Relaxed structures: R-3c Ti2O3(11-20) on Amm2 La4O4Se3(010)

3 cells of Ti2O3(11-20) on 1 of La4O4Se3(010), with [1-100] along [100]; the film is strained by −3.2% and −4.4% in the plane and +4.1% along its normal. The learned potential PET-MAD placed the film on the substrate, for up to three pairs of terminations. DFT then relaxed up to 6 Å on each side of the interface, with the rest of the substrate held and the rest of the film rigid, and the same atoms of each slab alone.

The interface (36 La, 126 O, 27 Se and 60 Ti atoms), relaxed in r2SCAN+rVV10:
249
Lattice="8.5344 0 0 0 13.1573 0 0 0 44.8" pbc="T T F"
O 8.532 5.401 7.245
Se 3.048 8.291 7.202
Se 5.515 8.283 7.207
La 0.006 12.529 7.156
La 2.049 4.405 7.341
La 6.482 4.397 7.343
O 2.186 11.994 7.301
O 6.359 11.989 7.302
O 4.268 4.882 7.401
Se 0.013 9.239 7.382
La 4.274 12.776 7.392
Se 0.011 2.255 8.694
Se 3.037 1.928 9.111
Se 5.521 1.923 9.111
La 8.53 6.732 9.179
La 2.053 10.538 9.231
La 6.491 10.536 9.229
O 2.047 5.435 9.291
O 6.482 5.431 9.293
La 4.266 6.461 9.263
O 4.271 11.6 9.286
O 0.003 11.895 9.269
La 0.001 13.124 11.234
La 2.017 4.146 11.3
La 6.515 4.146 11.301
O 4.265 5.027 11.31
O 8.533 5.408 11.262
O 2.086 11.971 11.281
O 6.453 11.97 11.282
La 4.269 12.916 11.295
Se 3.018 8.442 11.368
Se 5.523 8.439 11.369
Se 0.002 9.03 11.361
Se 3.024 1.865 13.309
Se 5.511 1.865 13.309
Se 0 2.5 13.309
O 2.08 5.397 13.309
O 6.454 5.397 13.309
La 4.267 6.339 13.309
La 0 6.579 13.309
La 2.019 10.715 13.309
La 6.515 10.715 13.309
O 4.267 11.626 13.309
O 0 12.015 13.309
La 0 0 15.356
La 2.019 4.137 15.356
La 6.515 4.137 15.356
O 4.267 5.048 15.356
O 0 5.436 15.356
Se 3.024 8.444 15.356
Se 5.511 8.444 15.356
Se 0 9.078 15.356
O 2.08 11.976 15.356
O 6.454 11.976 15.356
La 4.267 12.917 15.356
Se 3.024 1.865 17.402
Se 5.511 1.865 17.402
Se 0 2.5 17.402
O 2.08 5.397 17.402
O 6.454 5.397 17.402
La 4.267 6.339 17.402
La 0 6.579 17.402
La 2.019 10.715 17.402
La 6.515 10.715 17.402
O 4.267 11.626 17.402
O 0 12.015 17.402
La 2.054 4.117 19.431
La 6.486 4.179 19.437
O 0.012 5.464 19.404
La 8.525 0.018 19.491
O 4.26 5.064 19.455
Se 2.988 8.487 19.455
Se 5.544 8.465 19.459
Se 0.018 8.969 19.518
O 2.054 11.898 19.453
O 6.494 11.856 19.465
La 4.282 12.907 19.487
Se 0.009 3.048 21.419
La 6.528 10.61 21.441
Se 6.06 1.194 21.492
Se 2.581 1.262 21.497
O 2.079 5.374 21.502
O 6.439 5.562 21.465
La 0.077 6.511 21.462
La 2.014 10.698 21.456
La 4.184 6.398 21.594
O 4.277 11.461 21.593
O 0.008 11.921 21.674
O 4.199 4.564 23.05
La 6.362 3.98 23.219
La 0.046 0.54 23.265
La 2.168 3.73 23.352
Se 2.178 8.419 23.368
La 4.35 12.903 23.449
Se 7.819 8.59 23.516
Se 5.209 8.59 23.576
O 8.423 4.411 24.423
O 2.204 13.04 24.366
O 6.685 13.144 24.663
O 0.99 2.125 25.01
O 3.945 2.07 25.132
O 6.198 5.814 25.139
O 3.777 11.045 25.1
O 6.53 2.483 25.151
O 0.646 11.006 25.199
O 3.558 6.397 25.318
O 6.566 10.74 25.305
O 0.871 6.567 25.475
Ti 5.138 7.171 25.924
Ti 2.214 7.811 25.91
Ti 2.236 11.829 25.932
Ti 2.363 1.161 25.972
Ti 8.138 3.072 25.985
Ti 7.884 5.528 25.962
Ti 8.045 9.646 25.987
Ti 5.017 10.009 25.971
Ti 5.457 1.028 26.067
Ti 7.73 12.123 26.058
Ti 5.115 3.466 26.255
Ti 2.242 5.433 26.352
O 6.475 8.563 26.732
O 3.798 8.657 26.809
O 0.868 13.092 26.828
O 3.758 13.122 26.824
O 0.783 4.329 26.985
O 6.692 4.212 27.078
O 0.89 8.736 27.066
O 3.637 4.298 27.165
O 6.545 13.089 27.257
O 7.906 10.834 27.645
O 5.182 2.142 27.731
O 2.25 2.098 27.818
O 8.075 2.091 27.823
O 5.197 6.467 27.802
O 2.34 6.617 27.829
O 5.072 10.839 27.805
O 2.355 10.914 27.8
O 7.918 6.506 27.855
Ti 0.919 0.805 28.602
Ti 6.5 7.79 28.571
Ti 3.725 9.609 28.626
Ti 3.707 12.185 28.58
Ti 3.724 3.024 28.709
Ti 0.841 3.339 28.701
Ti 6.627 5.245 28.709
Ti 3.731 5.577 28.743
Ti 0.841 7.478 28.712
Ti 0.847 9.994 28.654
Ti 6.554 11.768 28.734
Ti 6.594 1.199 28.761
O 2.215 8.723 29.545
O 7.993 8.744 29.495
O 7.948 13.033 29.529
O 5.2 13.103 29.537
O 2.352 4.313 29.551
O 5.097 4.287 29.557
O 8 4.303 29.736
O 5.125 8.688 29.679
O 2.317 13.077 29.685
O 0.864 2.079 30.297
O 6.568 6.533 30.294
O 3.721 10.893 30.267
O 3.775 2.123 30.49
O 6.512 2.103 30.507
O 0.923 6.524 30.482
O 3.658 6.495 30.497
O 0.81 10.883 30.473
O 6.613 10.895 30.501
Ti 5.158 0.851 31.304
Ti 2.278 1.187 31.328
Ti 8.001 3.044 31.328
Ti 5.122 3.38 31.305
Ti 2.313 5.237 31.304
Ti 7.967 5.572 31.328
Ti 5.156 7.43 31.328
Ti 2.277 7.765 31.305
Ti 8.002 9.623 31.304
Ti 5.122 9.958 31.328
Ti 2.312 11.816 31.328
Ti 7.967 12.151 31.305
O 0.822 4.291 32.168
O 6.614 4.324 32.168
O 3.769 8.71 32.168
O 6.512 8.676 32.168
O 0.924 13.096 32.168
O 3.667 13.062 32.168
O 3.719 4.309 32.358
O 0.875 8.694 32.358
O 6.564 13.08 32.358
O 5.142 2.116 32.937
O 2.297 6.502 32.937
O 7.987 10.888 32.937
O 2.275 2.082 33.108
O 8.009 2.145 33.108
O 5.164 6.531 33.108
O 7.965 6.468 33.108
O 2.319 10.917 33.108
O 5.12 10.854 33.108
Ti 0.862 0.87 33.908
Ti 0.886 3.358 33.907
Ti 6.551 5.256 33.908
Ti 6.576 7.743 33.907
Ti 3.706 9.642 33.908
Ti 3.731 12.129 33.907
Ti 6.533 1.194 33.996
Ti 3.749 3.034 33.997
Ti 3.689 5.58 33.996
Ti 0.904 7.419 33.997
Ti 0.844 9.966 33.996
Ti 6.594 11.805 33.997
O 2.359 4.32 34.837
O 5.078 4.295 34.84
O 2.234 8.681 34.84
O 8.049 8.706 34.837
O 5.204 13.092 34.837
O 7.923 13.067 34.84
O 7.986 4.304 34.942
O 5.141 8.69 34.942
O 2.296 13.076 34.942
O 0.873 2.116 35.544
O 6.562 6.502 35.544
O 3.718 10.888 35.544
O 3.827 2.098 35.789
O 6.456 2.131 35.793
O 0.982 6.484 35.789
O 3.611 6.517 35.793
O 0.766 10.902 35.793
O 6.672 10.869 35.789
Ti 2.271 1.129 36.494
Ti 8.011 3.103 36.501
Ti 7.961 5.514 36.494
Ti 5.167 7.489 36.501
Ti 5.116 9.9 36.494
Ti 2.322 11.875 36.501
Ti 5.197 0.705 36.65
Ti 2.352 5.091 36.65
Ti 8.042 9.476 36.65
Ti 5.087 3.52 36.653
Ti 2.242 7.906 36.653
Ti 7.932 12.292 36.653
O 0.794 4.319 37.382
O 6.637 4.304 37.382
O 3.792 8.69 37.382
O 6.484 8.704 37.382
O 0.948 13.075 37.382
O 3.639 13.09 37.382
O 3.716 4.303 37.586
O 0.871 8.688 37.586
O 6.56 13.074 37.586

The strained slab of R-3c Ti2O3(11-20) alone (90 O and 60 Ti atoms), relaxed in r2SCAN+rVV10:
150
Lattice="8.5344 0 0 0 13.1573 0 0 0 25.6" pbc="T T F"
O 0.915 2.074 6.579
O 6.605 6.46 6.579
O 3.76 10.845 6.579
O 3.833 2.04 6.728
O 6.531 2.108 6.728
O 0.989 6.425 6.728
O 3.686 6.494 6.728
O 6.678 10.811 6.728
O 0.842 10.88 6.728
Ti 2.291 1.258 7.458
Ti 8.073 2.89 7.457
Ti 7.981 5.644 7.458
Ti 5.228 7.275 7.457
Ti 5.136 10.03 7.458
Ti 2.383 11.661 7.457
Ti 5.21 0.887 7.61
Ti 5.154 3.261 7.61
Ti 2.365 5.273 7.61
Ti 2.309 7.647 7.61
Ti 8.055 9.658 7.61
Ti 7.999 12.033 7.61
O 0.833 4.282 8.374
O 6.687 4.251 8.373
O 3.842 8.637 8.373
O 6.522 8.668 8.374
O 0.997 13.023 8.373
O 3.678 13.054 8.374
O 3.76 4.267 8.577
O 0.915 8.653 8.577
O 6.605 13.038 8.577
O 5.182 2.074 9.185
O 2.338 6.46 9.185
O 8.027 10.846 9.185
O 2.281 2.061 9.303
O 8.083 2.087 9.303
O 7.971 6.447 9.303
O 5.239 6.473 9.303
O 5.126 10.832 9.303
O 2.394 10.859 9.303
Ti 0.967 0.81 10.124
Ti 0.863 3.337 10.124
Ti 6.657 5.196 10.124
Ti 6.553 7.723 10.124
Ti 3.812 9.582 10.124
Ti 3.708 12.109 10.124
Ti 6.614 1.132 10.193
Ti 3.751 3.016 10.193
Ti 3.769 5.518 10.193
Ti 0.906 7.402 10.193
Ti 0.924 9.904 10.193
Ti 6.596 11.788 10.193
O 5.145 4.241 11.003
O 2.375 4.293 11.002
O 2.3 8.627 11.003
O 8.065 8.678 11.002
O 7.989 13.013 11.003
O 5.22 13.064 11.002
O 8.027 4.267 11.189
O 5.182 8.653 11.189
O 2.337 13.039 11.189
O 0.915 2.074 11.777
O 6.604 6.46 11.777
O 3.76 10.846 11.777
O 3.812 2.094 11.966
O 6.552 2.054 11.965
O 3.707 6.44 11.965
O 0.968 6.48 11.966
O 0.862 10.826 11.965
O 6.657 10.866 11.966
Ti 5.2 0.81 12.785
Ti 2.32 1.146 12.809
Ti 8.043 3.003 12.809
Ti 5.164 3.338 12.787
Ti 2.355 5.196 12.785
Ti 8.009 5.531 12.809
Ti 5.199 7.389 12.809
Ti 2.32 7.724 12.787
Ti 8.045 9.581 12.785
Ti 5.165 9.917 12.809
Ti 2.354 11.775 12.809
Ti 8.009 12.11 12.787
O 0.864 4.249 13.649
O 6.656 4.283 13.65
O 6.554 8.635 13.649
O 3.811 8.669 13.65
O 3.709 13.021 13.649
O 0.966 13.055 13.65
O 3.761 4.267 13.839
O 0.917 8.653 13.839
O 6.606 13.039 13.839
O 5.184 2.075 14.418
O 2.339 6.461 14.418
O 8.029 10.847 14.418
O 2.317 2.041 14.59
O 8.051 2.104 14.589
O 8.007 6.427 14.59
O 5.206 6.49 14.589
O 5.162 10.813 14.59
O 2.361 10.876 14.589
Ti 0.904 0.829 15.39
Ti 0.929 3.316 15.389
Ti 6.593 5.215 15.39
Ti 6.618 7.702 15.389
Ti 3.748 9.601 15.39
Ti 3.773 12.088 15.389
Ti 6.576 1.153 15.477
Ti 3.792 2.993 15.478
Ti 3.731 5.539 15.477
Ti 0.947 7.378 15.478
Ti 0.886 9.925 15.477
Ti 6.636 11.764 15.478
O 2.401 4.279 16.319
O 5.121 4.254 16.321
O 2.276 8.64 16.321
O 8.091 8.665 16.319
O 7.965 13.026 16.321
O 5.246 13.051 16.319
O 8.028 4.263 16.423
O 5.183 8.649 16.423
O 2.339 13.035 16.423
O 0.915 2.075 17.026
O 6.605 6.461 17.026
O 3.76 10.847 17.026
O 3.869 2.057 17.271
O 6.498 2.09 17.275
O 1.024 6.442 17.271
O 3.654 6.475 17.275
O 6.714 10.828 17.271
O 0.809 10.861 17.275
Ti 2.313 1.087 17.975
Ti 8.054 3.062 17.982
Ti 8.003 5.473 17.975
Ti 5.209 7.448 17.982
Ti 5.158 9.859 17.975
Ti 2.364 11.833 17.982
Ti 5.239 0.664 18.131
Ti 5.13 3.479 18.134
Ti 2.394 5.049 18.131
Ti 2.285 7.865 18.134
Ti 8.084 9.435 18.131
Ti 7.974 12.25 18.134
O 0.837 4.277 18.863
O 6.679 4.263 18.864
O 3.834 8.648 18.864
O 6.526 8.663 18.863
O 0.99 13.034 18.864
O 3.681 13.049 18.863
O 3.758 4.261 19.068
O 0.913 8.647 19.068
O 6.603 13.033 19.068
